Relaxed surfaces of NbTeSe (P21/m)

Miller indices refer to the conventional cell with roughly a = 6.2 Å, b = 3.5 Å, c = 6.6 Å, beta = 90.5°. A slab's termination, or an adsorbate's site, needn't be the most stable one. Unless it was free, the lattice is the bulk crystal's, which may come from another functional.

A (101) slab (8 Nb, 8 Se and 8 Te atoms), relaxed in r2SCAN+rVV10:
24
Lattice="3.4945 0 0 0 9.1791 0 0 0 31.8071" pbc="T T F"
Se 0.874 0.694 7.364
Te 0.874 6.099 8.013
Nb 2.621 8.257 8.296
Te 2.621 3.177 9.863
Nb 0.874 0.929 9.979
Se 2.621 8.417 10.806
Se 0.874 5.631 11.912
Nb 2.621 3.94 12.694
Te 0.874 1.673 12.786
Nb 0.874 5.682 14.494
Te 2.621 7.947 14.5
Se 2.621 3.996 15.281
Se 0.874 1.265 16.526
Te 0.874 6.494 17.307
Nb 2.621 8.758 17.313
Te 2.621 3.589 19.021
Nb 0.874 1.322 19.114
Se 2.621 8.81 19.895
Se 0.874 6.024 21.001
Nb 2.621 4.332 21.829
Te 0.874 2.084 21.944
Nb 0.874 6.184 23.511
Te 2.621 8.342 23.794
Se 2.621 4.567 24.443
